Crystal record: RbPb2PBr2 (P-6m2)

The formula and the starting structure were drawn at random, so another structure may well be more stable.

Method
We optimised the atoms and lattice with plane-wave PBE in VASP, keeping the symmetry. We then ran G0W0@PBE (ABINIT) on the result. For comparison we relaxed it with the machine-learned potential SevenNet-0 and SCAN (GPAW).

Computing times, on virtual CPUs of a shared server
Method | k-points | One run
PBE (VASP) | 7×7×2 | not given
SCAN (GPAW) | 7×7×2 | 2.6 min on 2 CPUs
PBE0 (PySCF) | 4×4×1 | not given
G0W0@PBE (ABINIT) | 3×3×1 | not given
SevenNet-0 | n/a | under 1 s on 1 CPU
One run is the wall time to compute the 6-atom cell from scratch, at fixed geometry with those k-points, plus any analysis of its bands, orbitals and charges, which differs between methods.

The G0W0@PBE gap is rough, as its k-mesh is coarse. Spin-orbit coupling is left out of the properties listed below, though the crystal holds Pb. The formation energy's elemental references include the Br2 molecule and orthorhombic P.

Properties
Property | Method and value
Band gap (eV) | PBE gives 0.28, G0W0@PBE gives 0.65, SCAN gives 0.44
Formation energy (eV/atom) | PBE gives −0.810, SevenNet-0 gives −0.823
Volume per atom (Å³) | PBE gives 33.50, SevenNet-0 gives 34.07, SCAN gives 32.25
Bulk modulus (GPa) | PBE gives 27, SevenNet-0 gives 27
Shear modulus (GPa) | PBE gives 13, SevenNet-0 gives 10
Highest TO phonon at Γ (cm⁻¹) | PBE gives 200, SevenNet-0 gives 192

The PBE gap is so narrow that the bands may be crossed or inverted. The hybrid PBE0 in the program PySCF disagrees on the band gap, giving 1.28 eV.

Stability
At 0 K, PBE finds no imaginary vibration at the zone centre.

Structure
Hexagonal, P-6m2 (No. 187), with a = 4.301 Å, c = 12.549 Å
P 1e (2/3, 1/3, 0)
Br 2h (1/3, 2/3, 0.3167)
Rb 1b (0, 0, 1/2)
Pb 2g (0, 0, 0.1341)

Rb has 6 Br at 3.38 Å.